Relaxed structures: BaTiO3/KNbO3 on KNb0.5Sb0.5O3(001)

Each layer is strained to the substrate's lattice, and an alloy is one ordered cell. In a superlattice, the layers' middles were held while the interfaces relaxed.

A superlattice of the two layers (Ba11K13Nb13O72Ti11), relaxed in r2SCAN:
120
Lattice="5.629 0 0 0 5.629 0 0 0 48.0382" pbc="T T T"
Ti 0 0 0.02
O 1.403 1.403 0.04
O 4.226 1.403 0.04
O 1.403 4.226 0.04
O 4.226 4.226 0.04
O 0 0 1.994
Ba 2.814 0 2.025
Ba 0 2.815 2.025
O 2.814 2.815 2.053
Ti 0 0 4.029
O 1.404 1.404 4.019
O 4.225 1.404 4.019
Ti 2.814 2.814 4.006
O 1.404 4.225 4.019
O 4.225 4.225 4.019
O 0 0 6.01
Ba 2.815 0 6.015
Ba 0 2.814 6.015
O 2.815 2.814 6.023
Ti 0 0 8.008
O 1.407 1.407 8.008
O 4.222 1.407 8.008
Ti 2.814 2.814 8.008
O 1.407 4.222 8.008
O 4.222 4.222 8.008
O 0 0 10.01
Ba 2.814 0 10.01
Ba 0 2.815 10.01
O 2.814 2.815 10.01
Ti 0 0 12.012
O 1.407 1.407 12.012
O 4.222 1.407 12.012
Ti 2.814 2.814 12.012
O 1.407 4.222 12.012
O 4.222 4.222 12.012
O 0 0 14.014
Ba 2.815 0 14.014
Ba 0 2.814 14.014
O 2.815 2.814 14.014
Ti 0 0 16.005
O 1.407 1.406 16.012
O 4.222 1.406 16.012
Ti 2.814 2.814 16.012
O 1.407 4.223 16.012
O 4.222 4.223 16.012
O 0 0 18.02
Ba 2.814 0 18.042
Ba 0 2.815 18.01
O 2.814 2.815 18.013
Ti 0 0 19.986
O 1.397 1.418 20.004
O 4.232 1.418 20.004
Ti 2.814 2.814 19.997
O 1.397 4.211 20.004
O 4.232 4.211 20.004
K 2.814 0 21.944
Ba 0 2.814 21.934
O 2.815 2.814 22.047
O 0 0 22.052
Nb 0 0 24.014
O 1.397 1.418 24.023
O 4.232 1.418 24.023
Nb 2.814 2.814 24.019
O 1.397 4.211 24.023
O 4.232 4.211 24.023
O 0 0 26.031
K 2.815 0 26.033
K 0 2.814 26.049
O 2.814 2.814 26.029
Nb 0 0 28.026
O 1.408 1.407 28.029
O 4.221 1.407 28.029
Nb 2.814 2.814 28.029
O 1.408 4.222 28.029
O 4.221 4.222 28.029
O 0 0 30.03
K 2.814 0 30.03
K 0 2.815 30.03
O 2.815 2.815 30.03
Nb 0 0 32.029
O 1.407 1.407 32.029
O 4.222 1.407 32.028
Nb 2.814 2.814 32.029
O 1.407 4.222 32.029
O 4.222 4.222 32.028
O 0 0 34.03
K 2.815 0 34.03
K 0 2.814 34.03
O 2.814 2.814 34.03
Nb 0 0 36.031
O 1.407 1.407 36.031
O 4.222 1.407 36.031
Nb 2.814 2.814 36.031
O 1.407 4.222 36.031
O 4.222 4.222 36.031
O 0 0 38.032
K 2.814 0 38.032
K 0 2.815 38.032
O 2.815 2.815 38.032
O 1.414 1.414 40.035
O 4.215 1.414 40.034
Nb 2.814 2.814 39.981
O 1.414 4.215 40.035
O 4.215 4.215 40.034
Nb 0 0 40.079
O 0 0 42.014
K 2.815 0 42.034
K 0 2.814 42.034
O 2.814 2.814 42.047
O 1.409 1.409 44.043
O 4.22 1.409 44.043
Nb 2.814 2.814 43.953
O 1.409 4.22 44.043
O 4.22 4.22 44.043
Nb 0 0 44.129
O 0 0 46.04
K 2.814 0 46.05
K 0 2.815 46.05
O 2.815 2.815 46.053
Nb 2.814 2.814 47.941
